Relaxed structures: P42/mnm TiO2(100) on P42/mnm ZnF2(101)

2 cells of TiO2(100) on 1 of ZnF2(101), with [010] along [010]; the film is strained by +2.1% and −4.8% in the plane and +1.2% along its normal. The learned potential PET-MAD placed the film on the substrate, for up to three pairs of terminations. DFT then relaxed up to 6 Å on each side of the interface, with the rest of the substrate held and the rest of the film rigid, and the same atoms of each slab alone.

The interface (28 F, 32 O, 16 Ti and 14 Zn atoms), relaxed in r2SCAN+rVV10:
90
Lattice="4.683 0 0 0 5.6338 0 0 0 50.4" pbc="T T F"
F 0.94 0.797 7.145
F 1.398 3.614 7.143
Zn 2.195 2.051 7.929
Zn 0.142 4.866 7.932
F 3.269 0.369 8.602
F 3.755 3.182 8.602
F 1.424 1.882 9.774
F 0.917 4.696 9.774
Zn 2.375 0.238 10.469
Zn 4.647 3.054 10.47
F 3.765 1.421 11.264
F 3.259 4.24 11.263
F 1.418 0.152 12.294
F 0.924 2.969 12.294
Zn 0 1.331 13.082
Zn 2.341 4.148 13.082
F 3.265 2.51 13.871
F 3.76 5.327 13.871
F 0.924 1.228 14.897
F 1.418 4.045 14.897
Zn 2.341 2.407 15.686
Zn 0 5.224 15.686
F 3.265 0.769 16.474
F 3.76 3.585 16.474
F 1.418 2.304 17.501
F 0.924 5.121 17.501
Zn 2.341 0.665 18.289
Zn 0 3.482 18.289
F 3.76 1.844 19.077
F 3.265 4.661 19.077
F 1.378 0.538 20.061
F 0.96 3.343 20.075
Zn 4.671 1.72 20.88
Zn 2.322 4.602 20.886
F 3.338 3.006 21.672
F 3.661 0.186 21.786
F 0.997 1.543 22.608
F 1.26 4.394 22.596
Zn 2.325 2.82 23.342
Zn 0.029 0.018 23.609
F 3.445 1.431 24.402
F 3.474 4.266 24.411
O 1.396 2.861 25.103
O 1.283 0.045 25.162
Ti 2.148 4.279 26.047
Ti 2.145 1.444 26.06
O 3.243 0.044 26.853
O 3.216 2.86 26.904
O 0.844 1.459 27.453
O 0.845 4.262 27.45
Ti 4.529 0.043 28.33
Ti 4.509 2.862 28.312
O 3.64 1.445 29.247
O 3.64 4.276 29.247
O 1.296 0.044 29.733
O 1.297 2.861 29.743
Ti 2.187 1.449 30.66
Ti 2.187 4.266 30.66
O 3.088 0.044 31.596
O 3.088 2.861 31.596
O 0.744 1.456 32.045
O 0.744 4.273 32.045
Ti 4.528 0.043 32.98
Ti 4.528 2.86 32.98
O 3.632 1.449 33.918
O 3.632 4.266 33.918
O 1.293 0.037 34.365
O 1.293 2.854 34.365
Ti 2.187 1.449 35.302
Ti 2.187 4.266 35.302
O 3.088 0.044 36.238
O 3.088 2.861 36.238
O 0.744 1.456 36.688
O 0.744 4.273 36.688
Ti 4.528 0.043 37.622
Ti 4.528 2.86 37.622
O 3.667 1.454 38.558
O 3.667 4.271 38.558
O 1.325 0.046 39.035
O 1.325 2.863 39.035
Ti 2.16 1.455 39.974
Ti 2.16 4.272 39.974
O 3.204 0.045 40.854
O 3.204 2.862 40.854
O 0.977 1.455 41.426
O 0.977 4.272 41.426
Ti 4.46 0.043 42.209
Ti 4.46 2.859 42.209
O 3.977 1.453 43.251
O 3.977 4.27 43.251

The strained slab of P42/mnm TiO2(100) alone (32 O and 16 Ti atoms), relaxed in r2SCAN+rVV10:
48
Lattice="4.683 0 0 0 5.6338 0 0 0 32" pbc="T T F"
O 1.635 0.043 6.89
O 1.635 2.86 6.89
Ti 2.119 1.452 7.93
Ti 2.119 4.268 7.93
O 3.314 0.044 8.717
O 3.314 2.861 8.717
O 0.867 1.452 9.295
O 0.867 4.269 9.295
Ti 4.505 0.043 10.168
Ti 4.505 2.86 10.168
O 3.657 1.452 11.103
O 3.657 4.269 11.103
O 1.316 0.044 11.587
O 1.316 2.861 11.587
Ti 2.186 1.449 12.518
Ti 2.186 4.266 12.518
O 3.087 0.044 13.454
O 3.087 2.861 13.454
O 0.743 1.456 13.903
O 0.743 4.273 13.903
Ti 4.527 0.043 14.838
Ti 4.527 2.86 14.838
O 3.631 1.449 15.776
O 3.631 4.266 15.776
O 1.292 0.037 16.223
O 1.292 2.854 16.223
Ti 2.186 1.449 17.16
Ti 2.186 4.266 17.16
O 3.087 0.044 18.096
O 3.087 2.861 18.096
O 0.743 1.456 18.546
O 0.743 4.273 18.546
Ti 4.527 0.043 19.481
Ti 4.527 2.86 19.481
O 3.666 1.454 20.416
O 3.666 4.271 20.416
O 1.324 0.046 20.893
O 1.324 2.863 20.893
Ti 2.159 1.455 21.832
Ti 2.159 4.272 21.832
O 3.203 0.045 22.712
O 3.203 2.862 22.712
O 0.976 1.455 23.284
O 0.976 4.272 23.284
Ti 4.459 0.043 24.067
Ti 4.459 2.86 24.067
O 3.976 1.453 25.109
O 3.976 4.27 25.109
